Relaxed structures: Fm-3m Th(100) on Fd-3m C(100)

1 cell of Th(100) on 2 of C(100), with [01-1] along [001]; the film is strained by +0.2% and +0.2% in the plane and +0.6% along its normal. The learned potential PET-MAD placed the film on the substrate, for up to three pairs of terminations. DFT then relaxed up to 6 Å on each side of the interface, with the rest of the substrate held and the rest of the film rigid, and the same atoms of each slab alone.

The slab of Fd-3m C(100) alone (C32H4), relaxed in r2SCAN+rVV10:
36
Lattice="2.5165 2.5165 0 -2.5165 2.5165 0 0 0 28" pbc="T T F"
H -0.246 1.26 6.93
H -0.246 3.776 6.93
H 1.155 1.256 7.695
H 1.155 3.772 7.695
C 0.148 1.259 7.947
C 0.149 3.776 7.947
C -0.005 2.517 8.782
C 2.511 2.517 8.782
C -1.26 2.517 9.681
C 1.256 2.517 9.681
C -1.258 1.258 10.564
C -1.258 3.774 10.564
C 0 1.258 11.453
C 0 3.774 11.453
C 0 0 12.338
C 0 2.516 12.338
C -1.258 2.517 13.228
C 1.258 2.517 13.228
C -1.258 1.258 14.118
C 1.258 1.258 14.118
C 0 1.258 15.008
C 0 3.775 15.008
C 0 0 15.897
C 0 2.516 15.897
C -1.258 2.517 16.787
C 1.258 2.517 16.787
C -1.251 3.775 17.677
C 1.251 3.775 17.676
C 0 1.258 18.538
C 0 3.775 18.593
C 0 0.088 19.463
C 0 2.428 19.463
C -1.258 2.517 20.407
C 1.258 2.517 20.407
C -0.693 3.775 21.077
C 0.692 3.775 21.077
